Relaxed structures from a DFT study of an adatom of Hf on free-standing monolayer h-BN

They can include metastable forms and reference structures, such as a clean host or a free molecule. Learned potentials proposed many of the starting structures, and made any amorphous part.

A slab (B81HfN81, charge +1, net moment 3 μB), relaxed in r2SCAN+rVV10:
163
Lattice="22.4948 0 0 -11.2474 19.4811 0 0 0 16" pbc="T T F"
B 2.518 -0.001 6.992
B 5.008 0.002 7.008
B 7.502 0.002 7.012
B 9.998 0.001 7.015
B 12.493 0.002 7.022
B 14.987 0.002 7.027
B 17.478 -0.001 7.016
N 2.5 1.443 7.034
N 5.001 1.444 7.026
N 7.499 1.444 7.026
N 9.998 1.444 7.027
N 12.496 1.444 7.035
N 14.995 1.444 7.044
B -1.25 2.204 6.991
B 3.761 2.17 7.035
B 6.255 2.168 7.031
B 8.75 2.167 7.031
B 11.246 2.167 7.035
B 13.741 2.168 7.045
N -1.25 3.623 6.974
N 1.251 3.608 7.037
N 3.751 3.609 7.045
N 6.25 3.609 7.041
N 8.749 3.609 7.039
N 11.247 3.609 7.043
B -2.507 4.346 7.007
B 0.008 4.346 6.999
B 2.51 4.337 7.035
B 5.006 4.333 7.042
B 7.502 4.332 7.041
B 9.998 4.331 7.042
B 12.494 4.332 7.048
N -2.501 5.776 7.004
N 0.002 5.776 6.999
N 2.501 5.773 7.024
N 5.001 5.773 7.039
N 7.499 5.773 7.042
N 9.998 5.773 7.044
N 12.496 5.773 7.048
N 14.995 5.773 7.049
N 17.494 5.773 7.036
B -3.755 6.501 7.016
B -1.25 6.502 6.994
B 1.256 6.501 7.008
B 3.755 6.497 7.028
B 6.252 6.496 7.038
B 8.749 6.495 7.042
B 11.246 6.495 7.044
B 13.743 6.496 7.045
B 16.241 6.498 7.037
N -3.751 7.938 7.007
N -1.25 7.938 6.991
N 1.251 7.938 7.002
N 3.751 7.937 7.02
N 6.25 7.937 7.033
N 8.749 7.937 7.04
N 11.247 7.937 7.041
N 13.746 7.937 7.037
N 16.245 7.937 7.026
B -5.002 8.661 7.011
B -2.501 8.662 6.994
B 0.002 8.662 6.992
B 2.503 8.661 7.007
B 5.002 8.659 7.023
B 7.5 8.657 7.034
B 9.998 8.657 7.039
B 12.496 8.657 7.037
B 14.994 8.659 7.027
N -5 10.101 7.003
N -2.5 10.101 6.989
N 0.001 10.101 6.988
N 2.5 10.101 7.001
N 5 10.101 7.017
N 7.499 10.1 7.031
N 9.998 10.1 7.037
N 12.497 10.1 7.032
N 14.996 10.101 7.018
B -6.25 10.822 7.006
B -3.75 10.824 6.992
B -1.25 10.824 6.985
B 1.251 10.824 6.991
B 3.75 10.822 7.006
B 6.25 10.82 7.022
B 8.748 10.819 7.034
B 11.247 10.819 7.034
B 13.746 10.82 7.022
N -6.249 12.265 7
N -3.749 12.266 6.988
N -1.25 12.266 6.983
N 1.25 12.266 6.989
N 3.75 12.265 7.002
N 6.249 12.265 7.019
N 8.748 12.264 7.034
N 11.247 12.264 7.032
N 13.747 12.265 7.016
B -7.497 12.983 7.004
B -4.998 12.986 6.991
B -2.499 12.987 6.984
B 0 12.987 6.985
B 2.499 12.986 6.994
B 4.998 12.983 7.009
B 7.498 12.981 7.026
B 9.998 12.979 7.035
B 12.498 12.981 7.021
N -7.498 14.429 6.997
N -4.999 14.43 6.987
N -2.499 14.431 6.984
N 0 14.431 6.986
N 2.5 14.43 6.994
N 4.999 14.429 7.007
N 7.499 14.428 7.024
N 9.998 14.429 7.037
N 12.497 14.428 7.015
B -8.744 15.143 7
B -6.246 15.149 6.989
B 3.747 15.149 7
B 6.245 15.143 7.013
B 8.747 15.139 7.032
B 11.249 15.139 7.026
B -3.748 15.151 6.986
B -1.25 15.152 6.987
B 1.249 15.151 6.991
N -8.746 16.591 6.988
N -6.248 16.595 6.986
N -3.749 16.595 6.99
N -1.25 16.596 6.993
N 1.25 16.595 6.998
N 3.749 16.595 7.002
N 6.247 16.591 7.007
N 8.748 16.594 7.035
N 11.248 16.594 7.027
B -9.987 17.302 6.987
B -7.491 17.313 6.985
B -4.995 17.316 6.992
B -2.498 17.317 6.996
B -0.001 17.317 7
B 2.496 17.316 7.005
B 4.992 17.313 7.005
B 7.488 17.302 7.004
N -9.984 18.752 6.96
N -7.494 18.76 6.994
N -4.997 18.76 7.005
N -2.499 18.76 7.007
N 0 18.76 7.012
N 2.498 18.76 7.019
N 4.995 18.76 7.017
N 7.485 18.752 6.98
B -11.214 19.462 6.981
B 8.714 19.462 6.992
N -0.008 1.438 7.065
N 17.495 1.444 7.058
N 20.004 1.439 7.077
B 1.275 2.179 7.055
B 16.235 2.17 7.056
B 18.721 2.179 7.073
N 13.746 3.609 7.053
N 16.245 3.609 7.063
N 18.745 3.608 7.052
B 14.99 4.333 7.056
B 17.486 4.337 7.05
B 9.998 17.288 7.051
N 9.998 18.769 7.062
Hf 21.255 0.715 9.04

A slab (B81HfN81, charge +1, net moment 1 μB), relaxed in r2SCAN+rVV10:
163
Lattice="22.4948 0 0 -11.2474 19.4811 0 0 0 16" pbc="T T F"
N -9.99 18.755 6.916
B -11.215 19.463 6.943
B 2.516 0.001 6.966
B 5.007 0.002 6.999
B 7.502 0.002 7.015
B 9.998 0.002 7.026
B 12.494 0.002 7.037
B 14.988 0.002 7.04
B 17.479 -0.001 7.014
N 2.499 1.443 7.026
N 5 1.444 7.028
N 7.499 1.444 7.036
N 9.998 1.444 7.042
B -1.251 2.201 6.971
B 3.761 2.17 7.04
B 6.254 2.168 7.043
B 8.75 2.167 7.047
N -1.249 3.62 6.966
N 1.25 3.607 7.049
N 18.746 3.607 7.045
B -2.507 4.345 7.004
B 0.008 4.344 7.008
N -2.501 5.775 7.01
N 0.002 5.774 7.015
N 17.495 5.773 7.042
B -3.755 6.5 7.024
B -1.249 6.501 7.007
B 1.256 6.5 7.033
B 16.241 6.497 7.048
N -3.75 7.937 7.017
N -1.249 7.937 7.007
N 1.251 7.937 7.029
N 16.245 7.937 7.037
B -5.002 8.661 7.021
B -2.501 8.661 7.007
B 0.002 8.661 7.013
B 2.503 8.661 7.038
B 14.994 8.659 7.04
N -5 10.101 7.01
N -2.5 10.101 7
N 0.001 10.101 7.007
N 2.501 10.101 7.03
N 12.497 10.101 7.05
N 14.996 10.101 7.028
B -6.25 10.822 7.012
B -3.75 10.824 6.999
B -1.25 10.824 6.999
B 1.251 10.824 7.015
B 3.751 10.822 7.038
B 13.746 10.82 7.033
N -6.249 12.266 6.999
N -3.75 12.266 6.99
N -1.25 12.266 6.993
N 1.25 12.266 7.009
N 3.75 12.265 7.033
N 13.746 12.265 7.021
B -7.498 12.984 7.002
B -4.999 12.987 6.988
B -2.499 12.988 6.988
B 0 12.988 6.999
B 2.5 12.986 7.019
B 4.999 12.984 7.042
B 12.498 12.981 7.029
N -7.499 14.429 6.987
N -5 14.431 6.979
N -2.5 14.431 6.985
N 0 14.431 6.998
N 2.5 14.43 7.016
N 4.999 14.429 7.037
N 12.497 14.429 7.014
B -8.745 15.144 6.988
B -6.247 15.15 6.975
B 3.747 15.149 7.024
B 6.246 15.144 7.04
B 11.249 15.139 7.029
B -3.748 15.152 6.98
B -1.25 15.152 6.993
B 1.249 15.152 7.008
N -8.748 16.593 6.964
N -6.249 16.596 6.967
N -3.75 16.596 6.984
N -1.25 16.596 6.999
N 1.25 16.596 7.013
N 3.749 16.595 7.022
N 6.248 16.592 7.026
N 8.749 16.595 7.048
N 11.247 16.595 7.017
B -9.99 17.302 6.961
B -7.493 17.314 6.961
B -4.996 17.317 6.98
B -2.498 17.317 6.997
B -0.001 17.317 7.012
B 2.496 17.316 7.022
B 4.993 17.313 7.021
B 7.489 17.302 7.013
N -7.496 18.761 6.971
N -4.998 18.761 6.997
N -2.499 18.761 7.012
N 0 18.761 7.025
N 2.498 18.761 7.035
N 4.996 18.76 7.026
N 7.488 18.753 6.972
B 8.715 19.464 6.973
N -0.01 1.435 7.067
N 12.497 1.444 7.051
N 14.996 1.444 7.055
N 17.497 1.443 7.052
N 20.007 1.437 7.053
B 1.274 2.178 7.058
B 11.246 2.167 7.053
B 13.741 2.168 7.059
B 16.235 2.17 7.06
B 18.722 2.178 7.063
N 3.751 3.608 7.065
N 6.25 3.609 7.064
N 8.749 3.608 7.061
N 11.247 3.609 7.063
N 13.746 3.609 7.068
N 16.245 3.608 7.068
B 2.51 4.336 7.056
B 5.006 4.333 7.068
B 7.502 4.331 7.067
B 9.998 4.331 7.065
B 12.494 4.331 7.067
B 14.99 4.333 7.068
B 17.486 4.336 7.053
N 2.501 5.772 7.052
N 5 5.773 7.072
N 7.499 5.773 7.073
N 9.998 5.773 7.069
N 12.496 5.773 7.067
N 14.995 5.773 7.062
B 3.755 6.497 7.06
B 6.252 6.495 7.072
B 8.749 6.494 7.072
B 11.246 6.494 7.067
B 13.743 6.496 7.062
N 3.751 7.937 7.054
N 6.25 7.937 7.069
N 8.749 7.937 7.071
N 11.247 7.937 7.065
N 13.746 7.937 7.054
B 5.002 8.659 7.059
B 7.5 8.657 7.07
B 9.998 8.657 7.068
B 12.496 8.657 7.056
N 5 10.101 7.053
N 7.499 10.101 7.067
N 9.998 10.1 7.066
B 6.25 10.82 7.059
B 8.749 10.819 7.067
B 11.247 10.819 7.056
N 6.249 12.265 7.055
N 8.749 12.264 7.066
N 11.247 12.264 7.051
B 7.498 12.981 7.059
B 9.998 12.979 7.058
N 7.499 14.429 7.053
N 9.998 14.429 7.055
B 8.747 15.14 7.053
B 9.998 17.289 7.053
N 10 18.772 7.063
Hf 21.219 0.732 9.084

A slab (B81HfN81, charge +1, net moment 5 μB), relaxed in r2SCAN+rVV10:
163
Lattice="22.4948 0 0 -11.2474 19.4811 0 0 0 16" pbc="T T F"
N -1.249 3.631 6.945
N -9.977 18.748 6.932
N 7.478 18.748 6.938
B 5.004 -0.001 6.979
B 7.501 0 7.001
B 9.998 0 7.011
B 12.495 0 7.005
B 14.992 -0.001 6.986
N 0.002 1.444 7.005
N 2.504 1.442 6.984
N 5.002 1.443 6.989
N 7.5 1.443 7.005
N 9.998 1.443 7.014
N 12.496 1.443 7.01
N 14.994 1.443 6.997
N 17.493 1.442 6.992
N 19.994 1.444 7.008
B -1.249 2.192 7.012
B 1.261 2.171 7.001
B 3.752 2.165 6.992
B 6.25 2.165 7.002
B 8.749 2.165 7.013
B 11.247 2.165 7.016
B 13.746 2.165 7.008
B 16.244 2.165 7
B 18.735 2.171 7.006
N 1.251 3.611 6.99
N 3.751 3.608 7.002
N 6.25 3.608 7.01
N 8.749 3.608 7.018
N 11.247 3.608 7.02
N 13.746 3.608 7.016
N 16.245 3.608 7.01
N 18.745 3.611 6.995
B -2.5 4.34 6.969
B 0.001 4.34 6.966
B 2.501 4.332 6.996
B 5 4.33 7.008
B 7.499 4.329 7.017
B 9.998 4.329 7.022
B 12.497 4.329 7.021
B 14.996 4.33 7.015
B 17.495 4.332 7.003
N -2.501 5.781 6.974
N 0.002 5.781 6.972
N 2.501 5.775 6.996
N 5 5.773 7.012
N 7.499 5.772 7.021
N 9.998 5.772 7.025
N 12.497 5.772 7.024
N 14.996 5.773 7.018
N 17.495 5.775 7.002
B -3.751 6.499 6.993
B -1.249 6.5 6.977
B 1.252 6.499 6.989
B 3.75 6.495 7.006
B 6.249 6.494 7.018
B 8.748 6.494 7.024
B 11.248 6.494 7.026
B 13.747 6.494 7.022
B 16.246 6.495 7.012
N -3.75 7.941 7.002
N -1.249 7.942 6.992
N 1.251 7.941 6.999
N 3.75 7.938 7.01
N 6.249 7.937 7.019
N 8.748 7.937 7.024
N 11.248 7.937 7.025
N 13.747 7.937 7.022
N 16.246 7.938 7.015
B -4.999 8.66 7.011
B -2.5 8.661 7.001
B 0.001 8.661 7
B 2.501 8.66 7.008
B 5 8.659 7.015
B 7.499 8.658 7.021
B 9.998 8.658 7.023
B 12.497 8.658 7.023
B 14.996 8.659 7.019
N -4.999 10.102 7.015
N -2.499 10.104 7.011
N 0 10.104 7.01
N 2.5 10.102 7.012
N 4.999 10.101 7.015
N 7.499 10.101 7.017
N 9.998 10.101 7.019
N 12.497 10.101 7.018
N 14.997 10.101 7.017
B -6.248 10.823 7.014
B -3.749 10.824 7.014
B -1.249 10.824 7.013
B 1.25 10.824 7.013
B 3.75 10.823 7.013
B 6.249 10.822 7.013
B 8.748 10.822 7.014
B 11.248 10.822 7.015
B 13.747 10.822 7.014
N -6.247 12.265 7.009
N -3.748 12.266 7.015
N -1.249 12.267 7.017
N 1.25 12.266 7.015
N 3.749 12.265 7.01
N 6.248 12.265 7.005
N 8.748 12.265 7.006
N 11.248 12.265 7.006
N 13.748 12.265 7.005
B -7.497 12.986 7.001
B -4.998 12.987 7.01
B -2.499 12.988 7.016
B 0 12.988 7.016
B 2.499 12.987 7.01
B 4.998 12.986 7.002
B 7.498 12.986 7
B 9.998 12.987 7.003
B 12.498 12.986 6.999
N -7.495 14.428 6.988
N -4.997 14.429 7.002
N -2.498 14.43 7.014
N 0 14.43 7.015
N 2.498 14.429 7.005
N 4.996 14.428 6.991
N 7.497 14.428 6.987
N 9.998 14.429 6.995
N 12.499 14.428 6.985
B -8.744 15.148 6.977
B 6.246 15.148 6.98
B 8.747 15.149 6.988
B 11.249 15.149 6.986
B -6.246 15.15 6.989
B -3.748 15.151 7.006
B -1.249 15.152 7.014
B 1.249 15.151 7.008
B 3.747 15.15 6.993
N -8.741 16.589 6.957
N -6.244 16.592 6.978
N -3.747 16.594 7.002
N -1.249 16.594 7.012
N 1.248 16.594 7.005
N 3.745 16.593 6.983
N 6.242 16.589 6.962
N 8.745 16.592 6.981
N 11.251 16.592 6.979
B -9.988 17.31 6.952
B -7.493 17.314 6.962
B -4.996 17.315 6.989
B -2.498 17.316 7.007
B -0.001 17.316 7.009
B 2.497 17.315 6.994
B 4.994 17.314 6.968
B 7.489 17.31 6.957
B 9.998 17.304 6.995
N -7.489 18.757 6.958
N -4.995 18.759 6.989
N -2.498 18.759 7.007
N -0.001 18.759 7.009
N 2.496 18.759 6.995
N 4.991 18.757 6.966
N 9.998 18.757 7.001
B -11.223 19.467 7.005
B -8.737 19.476 6.955
B 6.239 19.476 6.962
B 8.725 19.467 7.009
Hf 21.25 0.714 9.068

A slab (B81HfN81, charge +2, net moment 2 μB), relaxed in HSE06:
163
Lattice="22.4557 0 0 -11.2278 19.4472 0 0 0 16" pbc="T T F"
B 9.986 0.002 6.93
B 12.475 0.002 6.919
B 14.964 0.003 6.942
N 9.981 1.442 6.939
N 12.475 1.442 6.932
B 11.23 2.164 6.936
N 11.228 3.602 6.945
N 6.239 7.922 6.946
N 8.734 7.922 6.948
B 2.497 8.647 6.945
B 4.995 8.646 6.938
B 7.489 8.644 6.942
N -0.001 10.082 6.943
N 2.495 10.082 6.923
N 4.991 10.083 6.922
N 7.486 10.083 6.938
B -1.25 10.805 6.948
B 1.247 10.805 6.922
B 3.744 10.805 6.914
B 6.24 10.802 6.926
N -1.249 12.244 6.932
N 1.247 12.244 6.906
N 3.744 12.244 6.903
N 6.239 12.244 6.924
B -2.496 12.963 6.945
B 0 12.965 6.911
B 2.495 12.965 6.898
B 4.99 12.963 6.909
B 7.485 12.958 6.947
N -2.497 14.405 6.938
N -0.001 14.406 6.903
N 2.496 14.406 6.893
N 4.993 14.406 6.909
B -1.247 15.125 6.916
B 1.247 15.126 6.895
B 3.742 15.125 6.9
B 6.236 15.121 6.931
N -1.249 16.567 6.916
N 1.248 16.567 6.898
N 3.745 16.568 6.907
N 6.241 16.568 6.938
B -2.491 17.286 6.936
B 0.001 17.287 6.907
B 2.494 17.287 6.905
B 4.985 17.287 6.929
N -2.495 18.729 6.944
N 0 18.728 6.915
N 2.495 18.729 6.919
B 5.017 0.001 7.029
B 7.498 0.003 6.973
B 17.451 0.004 6.988
B 19.932 0.004 7.033
N 7.486 1.442 6.985
N 14.97 1.442 6.961
N 17.464 1.443 7.02
B 6.257 2.17 7.026
B 8.742 2.166 6.959
B 13.719 2.164 6.95
B 16.207 2.166 6.996
N 1.246 3.61 7.046
N 6.24 3.602 7.02
N 8.734 3.603 6.962
N 13.722 3.602 6.964
N 16.216 3.603 7.012
B 2.508 4.344 7.04
B 5.008 4.334 7.03
B 7.497 4.328 6.98
B 9.986 4.325 6.95
B 12.475 4.324 6.955
B 14.964 4.325 6.988
B 17.452 4.329 7.042
N -0.003 5.762 7.037
N 2.497 5.762 7.006
N 4.992 5.762 6.992
N 7.487 5.763 6.965
N 9.981 5.763 6.952
N 12.475 5.762 6.964
N 14.969 5.763 6.995
N 17.462 5.763 7.033
B -1.258 6.493 7.032
B 1.247 6.493 6.997
B 3.752 6.492 6.983
B 6.247 6.488 6.965
B 8.739 6.485 6.953
B 11.229 6.483 6.958
B 13.72 6.483 6.98
B 16.211 6.485 7.01
B 18.703 6.488 7.034
N -3.745 7.922 7.012
N -1.25 7.922 6.999
N 1.247 7.92 6.967
N 3.744 7.922 6.954
N 11.228 7.922 6.965
N 13.722 7.922 6.988
N 16.216 7.923 7.006
B -2.501 8.647 6.994
B -0.003 8.647 6.968
B 9.982 8.641 6.958
B 12.475 8.64 6.981
B 14.967 8.641 6.999
B 17.461 8.644 7.004
N -4.992 10.083 6.996
N -2.497 10.083 6.973
N 9.981 10.082 6.967
N 12.475 10.082 6.996
N 14.969 10.082 7.006
B -3.745 10.803 6.979
B 8.734 10.799 6.955
B 11.228 10.796 6.991
B 13.722 10.796 7.011
B 16.216 10.799 7.004
N -6.239 12.243 7.01
N -3.744 12.243 6.971
N 8.734 12.243 6.966
N 11.228 12.241 7.015
N 13.722 12.241 7.034
B 12.475 12.949 7.044
B -4.99 12.958 6.991
B 9.98 12.952 7.001
B 14.971 12.953 7.032
N -4.992 14.404 6.993
N 7.488 14.404 6.955
N 9.982 14.403 7.025
B -6.234 15.112 7.027
B -3.74 15.121 6.961
B 8.729 15.111 6.993
N -6.24 16.564 7.029
N -3.746 16.567 6.958
N 8.736 16.565 6.998
B -4.982 17.281 6.987
B 7.477 17.281 6.969
B 9.969 17.26 7.037
N -7.48 18.722 7.036
N -4.99 18.728 6.995
N 4.991 18.729 6.951
N 7.485 18.73 6.995
N 9.978 18.725 7.01
B 11.184 19.423 7.036
N 4.99 1.441 7.08
N 19.96 1.441 7.116
B 1.253 2.21 7.077
B 3.781 2.183 7.133
B 18.691 2.171 7.072
N -1.249 3.6 7.145
N 3.743 3.6 7.087
N 18.71 3.603 7.084
B -0.014 4.344 7.073
B 19.942 4.334 7.095
N -2.498 5.762 7.058
N -7.487 14.403 7.055
N 12.475 14.401 7.087
B 11.226 15.102 7.077
B 13.724 15.103 7.095
N -8.735 16.566 7.145
N 11.229 16.565 7.122
B -7.473 17.262 7.067
B -8.687 19.428 7.069
N 2.48 1.431 7.208
B 21.167 2.183 7.185
B 12.475 17.239 7.191
N 0.015 1.427 7.262
N -9.984 18.747 7.271
Hf 1.223 0.698 9.107

A slab (B81HfN81, charge +1, net moment 3 μB), relaxed in HSE06:
163
Lattice="22.4557 0 0 -11.2278 19.4472 0 0 0 16" pbc="T T F"
B 7.489 0.001 6.925
B 9.981 0.001 6.908
B 12.472 0.001 6.915
B 14.962 0.001 6.946
N 7.486 1.442 6.929
N 9.981 1.441 6.91
N 12.475 1.442 6.919
B 6.244 2.164 6.948
B 8.735 2.163 6.917
B 11.226 2.163 6.912
B 13.718 2.164 6.936
N 6.239 3.602 6.947
N 8.733 3.602 6.916
N 11.228 3.602 6.912
N 13.722 3.602 6.936
B 7.489 4.324 6.927
B 9.981 4.323 6.911
B 12.472 4.324 6.92
N 4.992 5.763 6.95
N 7.486 5.763 6.922
N 9.981 5.762 6.909
N 12.475 5.763 6.917
N 14.969 5.763 6.941
B 6.241 6.484 6.931
B 8.734 6.483 6.913
B 11.227 6.483 6.911
B 13.72 6.484 6.924
B 16.213 6.486 6.945
N -3.744 7.924 6.939
N -1.247 7.923 6.938
N 1.249 7.924 6.942
N 3.744 7.923 6.936
N 6.239 7.923 6.923
N 8.733 7.923 6.914
N 11.228 7.923 6.912
N 13.722 7.923 6.92
N 16.217 7.923 6.932
B -4.993 8.646 6.93
B -2.496 8.646 6.931
B 0.002 8.646 6.932
B 2.498 8.646 6.932
B 4.993 8.644 6.926
B 7.487 8.642 6.919
B 9.981 8.642 6.915
B 12.474 8.642 6.917
B 14.968 8.644 6.923
N -4.991 10.084 6.921
N -2.495 10.083 6.918
N 0.001 10.083 6.918
N 2.496 10.084 6.92
N 4.991 10.083 6.921
N 7.486 10.083 6.923
N 9.981 10.083 6.925
N 12.475 10.083 6.924
N 14.97 10.083 6.922
B -6.239 10.803 6.921
B -3.743 10.805 6.916
B -1.247 10.805 6.912
B 1.249 10.805 6.914
B 3.744 10.803 6.918
B 6.239 10.801 6.924
B 8.733 10.8 6.931
B 11.228 10.8 6.932
B 13.722 10.801 6.927
N -6.238 12.244 6.923
N -3.743 12.244 6.911
N -1.247 12.244 6.905
N 1.248 12.244 6.907
N 3.743 12.244 6.916
N 6.239 12.243 6.932
N 8.733 12.243 6.949
N 13.723 12.243 6.938
B -7.484 12.961 6.934
B -4.99 12.964 6.917
B -2.495 12.965 6.905
B 0 12.965 6.902
B 2.495 12.964 6.909
B 4.99 12.961 6.926
B 7.485 12.958 6.949
N -7.485 14.404 6.944
N -4.99 14.405 6.919
N -2.495 14.405 6.904
N 0 14.405 6.9
N 2.496 14.405 6.909
N 4.991 14.404 6.933
B -6.235 15.123 6.933
B -3.741 15.125 6.911
B -1.247 15.126 6.9
B 1.247 15.125 6.903
B 3.741 15.123 6.921
N -6.237 16.566 6.939
N -3.743 16.567 6.914
N -1.247 16.567 6.902
N 1.248 16.567 6.905
N 3.743 16.566 6.925
B -4.987 17.286 6.929
B -2.494 17.287 6.908
B -0.001 17.287 6.903
B 2.492 17.286 6.917
B 4.984 17.283 6.945
N -4.989 18.728 6.938
N -2.495 18.728 6.912
N 0 18.728 6.906
N 2.494 18.728 6.924
B 2.513 -0.001 7.001
B 4.999 0.001 6.961
B 17.448 -0.001 6.987
N 2.496 1.441 7.04
N 4.992 1.442 6.971
N 14.97 1.442 6.957
N 17.465 1.441 7.027
B -1.247 2.199 7.034
B 3.754 2.166 7.003
B 16.207 2.166 6.989
N -1.247 3.616 6.991
N 1.249 3.602 7.04
N 3.745 3.602 6.998
N 16.216 3.602 6.986
N 18.712 3.601 7.032
B -2.502 4.337 6.996
B 0.008 4.337 6.999
B 2.506 4.329 7.004
B 4.997 4.326 6.964
B 14.964 4.325 6.953
B 17.456 4.329 6.994
N -2.497 5.765 6.97
N 0.002 5.765 6.973
N 2.497 5.763 6.974
N 17.464 5.762 6.966
B -3.748 6.489 6.959
B -1.247 6.49 6.957
B 1.253 6.489 6.963
B 3.748 6.486 6.952
N 11.228 12.243 6.951
B 9.981 12.957 6.965
B 12.476 12.958 6.954
N 7.486 14.404 6.968
N 9.98 14.403 6.997
N 12.475 14.403 6.975
B -8.729 15.117 6.965
B 6.235 15.117 6.954
B 8.732 15.113 6.999
B 11.229 15.113 7.003
N -8.731 16.563 6.975
N 6.236 16.563 6.963
N 8.733 16.565 7.034
N 11.228 16.565 7.039
B -9.97 17.272 7.001
B -7.479 17.283 6.959
B 7.476 17.272 6.991
N -9.968 18.72 6.994
N -7.481 18.727 6.974
N 4.987 18.727 6.958
N 7.473 18.72 6.984
B -11.195 19.428 7.036
B 8.7 19.428 7.031
N -0.009 1.435 7.126
N 19.969 1.435 7.122
B 1.273 2.175 7.08
B 18.688 2.175 7.071
B 9.98 17.258 7.077
N 9.98 18.737 7.124
Hf 21.205 0.719 9.1

A slab (B81HfN81, charge +1, net moment 1 μB), relaxed in HSE06:
163
Lattice="22.4557 0 0 -11.2278 19.4472 0 0 0 16" pbc="T T F"
B 2.511 0 6.936
B 4.998 0.002 6.938
B 7.488 0.002 6.94
B 9.98 0.002 6.946
B -1.248 2.196 6.928
N -1.248 3.608 6.904
B -2.504 4.335 6.937
B 0.009 4.335 6.936
N -2.497 5.763 6.93
N 0.002 5.763 6.931
B -3.748 6.488 6.942
B -1.248 6.489 6.923
B 1.253 6.488 6.945
N -3.744 7.923 6.934
N -1.248 7.922 6.923
N 1.249 7.923 6.94
B -4.993 8.646 6.939
B -2.497 8.646 6.925
B 0.001 8.646 6.928
B 2.498 8.646 6.949
N -4.991 10.084 6.931
N -2.496 10.083 6.921
N 0 10.083 6.926
N 2.496 10.084 6.944
N 14.969 10.084 6.948
B -6.239 10.804 6.934
B -3.744 10.805 6.922
B -1.248 10.805 6.921
B 1.248 10.805 6.933
N -6.239 12.244 6.925
N -3.743 12.244 6.917
N -1.248 12.244 6.918
N 1.248 12.244 6.93
N 3.743 12.244 6.946
N 13.722 12.244 6.942
B -7.485 12.962 6.929
B -4.99 12.964 6.917
B -2.495 12.965 6.915
B 0 12.965 6.922
B 2.495 12.964 6.935
B 4.99 12.962 6.95
B 12.475 12.959 6.949
N -7.486 14.405 6.921
N -4.991 14.406 6.912
N -2.496 14.406 6.914
N 0 14.406 6.922
N 2.496 14.406 6.932
N 4.991 14.405 6.944
N 12.474 14.405 6.943
B -8.73 15.119 6.927
B -6.236 15.124 6.912
B -3.742 15.126 6.912
B -1.248 15.126 6.919
B 1.247 15.126 6.928
B 3.741 15.124 6.936
B 6.235 15.119 6.947
N -8.733 16.565 6.917
N -6.238 16.567 6.91
N -3.743 16.567 6.916
N -1.248 16.567 6.924
N 1.248 16.567 6.932
N 3.743 16.567 6.934
N 6.237 16.565 6.938
B -9.972 17.274 6.927
B -7.48 17.284 6.913
B -4.987 17.287 6.917
B -2.494 17.287 6.925
B -0.001 17.287 6.933
B 2.492 17.287 6.937
B 4.984 17.284 6.935
B 7.476 17.274 6.942
N -9.972 18.723 6.905
N -7.483 18.729 6.925
N -4.99 18.729 6.93
N -2.495 18.728 6.936
N 0 18.728 6.944
N 2.494 18.729 6.948
N 4.988 18.728 6.946
N 7.476 18.723 6.92
B -11.198 19.43 6.938
B 8.702 19.43 6.945
B 12.472 0.002 6.953
B 14.962 0.002 6.956
B 17.449 0 6.953
N 2.494 1.442 6.985
N 4.991 1.442 6.958
N 7.486 1.442 6.956
N 9.98 1.442 6.96
N 12.475 1.442 6.965
N 14.97 1.442 6.973
N 17.466 1.442 6.998
B 1.271 2.175 7.018
B 3.753 2.167 6.975
B 6.243 2.164 6.963
B 8.734 2.163 6.964
B 11.226 2.163 6.968
B 13.717 2.164 6.973
B 16.207 2.167 6.987
B 18.69 2.175 7.025
N 1.248 3.601 6.983
N 3.744 3.603 6.984
N 6.239 3.603 6.976
N 8.733 3.603 6.975
N 11.227 3.603 6.978
N 13.722 3.603 6.982
N 16.216 3.603 6.991
N 18.712 3.601 6.987
B 2.505 4.329 6.976
B 4.997 4.326 6.979
B 7.488 4.324 6.978
B 9.98 4.324 6.979
B 12.472 4.324 6.981
B 14.963 4.326 6.984
B 17.455 4.329 6.98
N 2.497 5.763 6.962
N 4.991 5.763 6.978
N 7.486 5.763 6.983
N 9.98 5.763 6.984
N 12.474 5.763 6.982
N 14.969 5.763 6.977
N 17.464 5.763 6.961
B 3.748 6.486 6.967
B 6.241 6.485 6.979
B 8.734 6.484 6.984
B 11.226 6.484 6.983
B 13.719 6.485 6.977
B 16.212 6.486 6.964
N 3.744 7.923 6.962
N 6.238 7.924 6.977
N 8.733 7.923 6.983
N 11.227 7.923 6.98
N 13.722 7.924 6.97
N 16.217 7.923 6.953
B 4.993 8.644 6.967
B 7.487 8.643 6.978
B 9.98 8.643 6.98
B 12.474 8.643 6.972
B 14.968 8.644 6.957
N 4.991 10.084 6.962
N 7.486 10.084 6.974
N 9.98 10.084 6.976
N 12.475 10.084 6.965
B 3.744 10.804 6.951
B 6.238 10.802 6.966
B 8.733 10.801 6.973
B 11.227 10.801 6.968
B 13.722 10.802 6.951
N 6.238 12.244 6.96
N 8.733 12.244 6.97
N 11.227 12.244 6.963
B 7.485 12.959 6.963
B 9.98 12.958 6.967
N 7.486 14.405 6.958
N 9.98 14.405 6.97
B 8.732 15.114 6.968
B 11.229 15.114 6.96
N 8.734 16.568 6.977
N 11.227 16.568 6.969
B 9.98 17.259 7.005
N 9.981 18.742 7.034
N -0.012 1.436 7.052
N 19.973 1.436 7.057
Hf 21.206 0.652 9.096
